Relaxed structures: YScO3/SrTiO3 on KTaO3(001)

Each layer is strained to the substrate's lattice, and an alloy is one ordered cell. In a superlattice, the layers' middles were held while the interfaces relaxed.

A superlattice of the two layers (O72Sc13Sr11Ti11Y13), relaxed in r2SCAN:
120
Lattice="5.643 0 0 0 5.643 0 0 0 46.5938" pbc="T T T"
O 3.976 1.028 0.177
O 4.632 3.936 0.171
O 0.245 0.034 1.887
Sr 0.05 2.734 2.014
O 2.56 2.859 1.968
Sr 2.81 5.554 2.015
O 4.19 1.396 3.725
O 4.218 4.2 3.735
Ti 2.916 2.77 3.834
Ti 0.103 5.595 3.862
O 1.387 1.373 3.999
O 1.364 4.233 4.002
O 5.457 0.002 5.783
Sr 0.023 2.805 5.81
O 2.964 2.819 5.788
Sr 2.857 5.627 5.804
O 1.411 1.411 7.608
O 1.411 4.232 7.608
Ti 0 0 7.707
Ti 2.821 2.821 7.707
O 4.232 1.411 7.807
O 4.232 4.232 7.807
O 0.147 0 9.634
Sr 2.817 0 9.634
Sr 0.004 2.821 9.634
O 2.675 2.822 9.634
O 4.232 1.411 11.462
O 4.232 4.232 11.462
Ti 0 0 11.561
Ti 2.821 2.821 11.561
O 1.411 1.411 11.66
O 1.411 4.232 11.66
Sr 2.826 0 13.488
O 5.496 0 13.488
O 2.968 2.821 13.488
Sr 5.639 2.822 13.488
O 1.394 1.376 15.296
O 1.359 4.218 15.28
Ti 0.107 0.002 15.418
Ti 2.912 2.835 15.433
O 4.214 1.441 15.547
O 4.176 4.231 15.537
Sr 2.809 0.029 17.301
Sr 0.044 2.828 17.266
O 0.232 5.613 17.348
O 2.568 2.832 17.356
O 4.14 1.271 19.005
O 4.402 4.073 19.02
Ti 5.565 0.159 19.297
Ti 2.917 3.014 19.287
O 1.297 1.457 19.528
O 1.69 4.413 19.593
O 3.268 2.602 21.097
O 5.062 5.568 21.128
Y 2.747 0.363 21.174
Sr 0.067 3.05 21.168
O 1.28 1.618 22.668
O 1.87 4.621 22.675
Sc 2.828 2.842 23.171
Sc 0.105 5.635 23.168
O 4.043 1.156 23.615
O 4.592 3.942 23.646
Y 2.953 5.361 25.03
O 0.77 0.327 25.117
Y 5.564 2.51 25.106
O 2.102 3.172 25.095
O 3.942 1.114 26.496
O 4.551 3.928 26.528
Sc 0.018 0.006 27.053
Sc 2.825 2.841 27.05
O 1.103 1.743 27.571
O 1.72 4.55 27.599
Y 2.749 0.317 29.015
O 3.553 2.498 29.004
Y 0.081 3.141 29.009
O 4.915 5.325 29.007
O 1.086 1.742 30.455
O 1.735 4.564 30.455
Sc 0 0 30.964
Sc 2.821 2.821 30.964
O 3.908 1.079 31.473
O 4.557 3.901 31.473
O 0.725 0.325 32.918
Y 5.574 2.508 32.918
O 2.097 3.146 32.918
Y 2.891 5.33 32.918
O 3.908 1.079 34.363
O 4.557 3.901 34.363
Sc 0 0 34.871
Sc 2.821 2.821 34.871
O 1.086 1.742 35.38
O 1.735 4.564 35.38
Y 2.752 0.313 36.825
O 3.546 2.497 36.825
Y 0.069 3.135 36.825
O 4.918 5.318 36.825
O 1.088 1.744 38.263
O 1.73 4.565 38.263
Sc 0.007 0.008 38.777
Sc 2.813 2.828 38.778
O 3.917 1.095 39.285
O 4.543 3.921 39.298
O 0.747 0.344 40.73
Y 5.551 2.519 40.734
O 2.081 3.161 40.728
Y 2.915 5.34 40.733
O 3.943 1.113 42.146
O 4.554 3.932 42.182
Sc 0.025 0.015 42.672
Sc 2.809 2.83 42.672
O 1.107 1.739 43.24
O 1.744 4.574 43.212
O 3.518 2.528 44.595
O 4.991 5.389 44.644
Y 2.717 0.329 44.682
Y 0.061 3.148 44.689
O 1.116 1.58 46.133
O 1.627 4.5 46.114
Ti 5.52 0.024 46.544
Sc 2.883 2.877 46.529
